Relaxed structures: Nb3MnSe6

In Nb3MnSe6, one Se atom in 24 was replaced by S or I. All runs used one cell of 40 atoms, in which the atoms and the lattice relaxed.

Nb3MnSe6 (P6322), spin-polarized, relaxed in r2SCAN:
{"group": "P6_322", "cell": {"a": 6.077, "c": 13.158}, "sites": [["Mn", "2c", "1/3", "2/3", 0.25], ["Nb", "2a", 0, 0, 0], ["Nb", "4f", "1/3", "2/3", 0.0007], ["Se", "12i", 0.0059, 0.3337, 0.8744]]}

Nb3MnSe6 (P6322), spin-polarized, relaxed in HSE06:
{"group": "P6_322", "cell": {"a": 6.027, "c": 13.364}, "sites": [["Mn", "2d", "1/3", "2/3", 0.75], ["Nb", "2a", 0, 0, 0], ["Nb", "4f", "1/3", "2/3", 0.5009], ["Se", "12i", 0.0066, 0.3339, 0.3769]]}

S substituting for Se in Nb3MnSe6 (P6322), 1 in 24, spin-polarized, relaxed in r2SCAN:
40
Lattice="6.0632 0.0002 -0.0176 -3.0314 5.2544 0.0101 -0.0733 0.0061 26.2748" pbc="T T T"
Nb 0.018 0.002 0.007
Nb 0.018 3.505 0.017
Se 5.056 1.724 1.647
Se 2.028 0.034 1.656
Se 2.08 3.503 1.656
Mn 0.027 3.505 3.301
Se 4.091 0.032 4.928
Se 1.061 1.722 4.935
Se -2.023 3.5 4.946
Nb 3.065 1.751 6.595
Nb 0.04 3.503 6.586
Nb -2.992 5.253 6.604
Se 1.017 1.752 8.245
Se 1.069 5.225 8.247
Se -1.959 3.527 8.255
Mn 3.111 1.75 9.899
Se 1.902 3.53 11.435
Se -1.126 5.221 11.444
S 4.959 1.751 11.581
Nb 5.95 0.025 13.071
Nb 2.951 1.75 13.082
Nb -0.114 3.472 13.098
Se 1.91 0.021 14.73
Se 1.955 3.505 14.73
Se 4.936 1.718 14.772
Mn -0.081 3.516 16.4
Se 3.979 0.041 18.028
Se 0.952 1.732 18.037
Se 3.928 3.512 18.029
Nb 5.99 0.01 19.677
Nb 2.958 1.762 19.696
Nb -0.074 3.512 19.686
Se 0.906 1.763 21.347
Se 0.957 5.232 21.348
Se -2.071 3.542 21.356
Mn 2.967 1.76 22.98
Se -1.035 1.762 24.63
Se 1.941 3.541 24.622
Se -1.086 5.231 24.631
Nb 2.976 1.76 26.263

S substituting for Se in Nb3MnSe6 (P6322), 1 in 24, spin-polarized, relaxed in PBEsol:
40
Lattice="5.9701 0.0001 -0.0168 -2.985 5.1747 0.0093 -0.0719 0.0044 25.1986" pbc="T T T"
Nb 0.017 0.002 0.008
Nb 0.017 3.452 0.031
Se 1.991 0.049 1.664
Se 4.967 1.685 1.655
Se 2.064 3.446 1.664
Mn 0.026 3.451 3.167
Se 4.032 0.047 4.652
Se 1.054 1.682 4.66
Se 3.959 3.442 4.653
Nb 3.016 1.723 6.338
Nb 0.037 3.45 6.302
Nb -2.948 5.171 6.334
Se 0.981 1.728 7.982
Se -1.919 3.485 7.991
Se 1.056 5.13 7.982
Mn 3.058 1.723 9.49
Se 1.867 3.488 10.888
Se -1.107 5.128 10.896
S 4.894 1.729 11.034
Nb 5.862 0.027 12.524
Nb 2.91 1.724 12.528
Nb -0.11 3.42 12.565
Se 1.878 0.036 14.192
Se 4.853 1.678 14.235
Se 1.945 3.452 14.192
Mn -0.079 3.461 15.729
Se 3.923 0.055 17.22
Se 0.95 1.69 17.228
Se 3.85 3.453 17.221
Nb 5.898 0.008 18.876
Nb 2.913 1.732 18.908
Nb -0.072 3.456 18.87
Se 0.876 1.737 20.551
Se -2.027 3.499 20.559
Se 0.948 5.134 20.551
Mn 2.922 1.731 22.04
Se -1.002 1.737 23.549
Se 1.9 3.498 23.541
Se -1.075 5.134 23.55
Nb 2.93 1.731 25.176

S substituting for Se in Nb3MnSe6 (P6322), 1 in 24, spin-polarized, relaxed in HSE06:
40
Lattice="6.0145 0.0004 -0.0192 -3.0069 5.2121 0.0111 -0.0783 0.007 26.6714" pbc="T T T"
Nb 0.019 0.002 0.007
Nb 0.019 3.477 0.02
Se 2.013 0.037 1.647
Se 5.014 1.708 1.638
Se 2.068 3.473 1.648
Mn 0.03 3.476 3.352
Se 4.062 0.035 5.035
Se 1.059 1.705 5.043
Se -2.008 3.471 5.056
Nb 3.044 1.737 6.697
Nb 0.043 3.475 6.683
Nb -2.964 5.21 6.706
Se 1.01 1.739 8.337
Se -1.936 3.502 8.348
Se 1.066 5.179 8.338
Mn 3.089 1.736 10.046
Se 1.874 3.505 11.639
Se -1.128 5.175 11.649
S 4.915 1.738 11.787
Nb 5.895 0.025 13.268
Nb 2.916 1.736 13.276
Nb -0.121 3.444 13.299
Se 1.885 0.025 14.919
Se 1.935 3.475 14.92
Se 4.885 1.702 14.959
Mn -0.087 3.49 16.649
Se 3.943 0.046 18.332
Se 0.942 1.717 18.342
Se 3.887 3.484 18.333
Nb 5.937 0.012 19.973
Nb 2.93 1.749 19.995
Nb -0.078 3.486 19.981
Se 0.891 1.751 21.636
Se -2.056 3.517 21.646
Se 0.946 5.188 21.637
Mn 2.939 1.748 23.327
Se -1.027 1.75 25.036
Se 1.918 3.517 25.026
Se -1.083 5.186 25.036
Nb 2.948 1.747 26.656

I substituting for Se in Nb3MnSe6 (P6322), 1 in 24, spin-polarized, relaxed in r2SCAN:
40
Lattice="6.0955 -0.0005 0.0426 -3.0482 5.2642 -0.0248 0.1781 -0.0167 26.5511" pbc="T T T"
Se 1.96 0.027 1.646
Se 2.01 3.503 1.644
Se 5.004 1.721 1.666
Mn -0.067 3.505 3.262
Se 4.001 0.031 4.928
Se 0.954 1.726 4.909
Se 3.949 3.509 4.925
Nb -0.096 3.517 6.536
Nb 5.999 -0.005 6.592
Nb 2.963 1.756 6.576
Se 0.88 1.76 8.191
Se 3.979 3.539 8.239
Se 0.927 5.237 8.216
Mn 2.854 1.758 9.801
I -0.724 1.763 11.458
Se 2.282 0 11.732
Se 2.277 3.519 11.729
Nb 3.245 1.762 13.409
Nb 0.28 3.571 13.393
Nb -2.769 5.218 13.361
Se -0.79 1.735 14.964
Se 2.249 0.039 15.075
Se 2.302 3.513 15.073
Mn 0.198 3.472 16.681
Se 4.273 0.005 18.335
Se 1.227 1.697 18.313
Se -1.874 3.479 18.29
Nb 0.181 3.484 19.946
Nb -2.868 5.237 19.932
Nb 3.227 1.728 19.987
Se 1.152 1.731 21.615
Se -1.843 3.513 21.592
Se 1.201 5.208 21.613
Mn 3.205 1.731 23.266
Se -0.837 1.734 24.873
Se 2.157 3.515 24.893
Se -0.887 5.21 24.871
Nb 3.182 1.733 26.543
Nb 0.134 3.487 26.539
Nb 3.182 5.242 26.55

I substituting for Se in Nb3MnSe6 (P6322), 1 in 24, spin-polarized, relaxed in PBEsol:
40
Lattice="6.0057 -0.0008 0.036 -3.0036 5.1866 -0.0208 0.1536 -0.0135 25.5685" pbc="T T T"
Se 1.934 0.043 1.636
Se 2.005 3.448 1.635
Se 4.927 1.682 1.653
Mn -0.056 3.455 3.122
Se 3.959 0.048 4.642
Se 0.964 1.688 4.628
Se 3.886 3.454 4.639
Nb -0.082 3.466 6.244
Nb 2.933 1.732 6.31
Nb 2.92 5.182 6.286
Se 0.865 1.739 7.915
Se 0.933 5.144 7.943
Se 3.948 3.5 7.962
Mn 2.831 1.732 9.431
I -0.732 1.741 11.013
Se 2.199 3.482 11.248
Se -0.792 5.169 11.23
Nb 3.166 1.737 12.918
Nb 0.241 3.511 12.936
Nb -2.761 5.147 12.892
Se -0.823 1.696 14.503
Se 2.178 0.054 14.601
Se 2.255 3.458 14.6
Mn 0.17 3.427 16.089
Se 4.191 0.027 17.611
Se 1.196 1.662 17.593
Se 4.116 3.426 17.609
Nb 0.155 3.436 19.217
Nb -2.85 5.163 19.223
Nb 3.156 1.706 19.284
Se 1.094 1.713 20.903
Se -1.826 3.477 20.884
Se 1.166 5.117 20.902
Mn 3.139 1.708 22.407
Se -0.825 1.715 23.875
Se 2.097 3.479 23.891
Se -0.896 5.12 23.873
Nb 3.12 1.71 25.531
Nb 0.117 3.439 25.558
Nb 3.119 5.167 25.551

I substituting for Se in Nb3MnSe6 (P6322), 1 in 24, spin-polarized, relaxed in HSE06:
40
Lattice="6.0413 -0.0002 0.0488 -3.0208 5.2189 -0.0281 0.2006 -0.0173 26.9592" pbc="T T T"
Se 1.935 0.03 1.644
Se 1.989 3.472 1.642
Se 4.95 1.704 1.667
Mn -0.074 3.475 3.319
Se 3.956 0.035 5.047
Se 0.938 1.708 5.026
Se 3.9 3.477 5.044
Nb -0.107 3.486 6.644
Nb 5.934 -0.004 6.708
Nb 2.922 1.742 6.692
Se 0.851 1.746 8.297
Se 3.934 3.511 8.344
Se 0.907 5.189 8.318
Mn 2.814 1.743 9.959
I -0.682 1.748 11.664
Se 2.298 0 11.935
Se 2.292 3.489 11.932
Nb -2.714 5.178 13.55
Nb 3.254 1.748 13.606
Nb 0.308 3.536 13.584
Se -0.753 1.72 15.16
Se 2.26 0.04 15.262
Se 2.313 3.484 15.26
Mn 0.224 3.442 16.926
Se 1.244 1.68 18.626
Se -1.835 3.447 18.6
Se 4.26 0.006 18.651
Nb 0.203 3.453 20.248
Nb -2.819 5.191 20.233
Nb 3.222 1.712 20.295
Se 1.16 1.716 21.913
Se -1.803 3.484 21.887
Se 1.212 5.159 21.911
Mn 3.198 1.715 23.628
Se -0.805 1.719 25.292
Se 2.157 3.487 25.315
Se -0.858 5.161 25.289
Nb 3.173 1.717 26.955
Nb 0.152 3.456 26.954
Nb 3.173 5.197 26.965
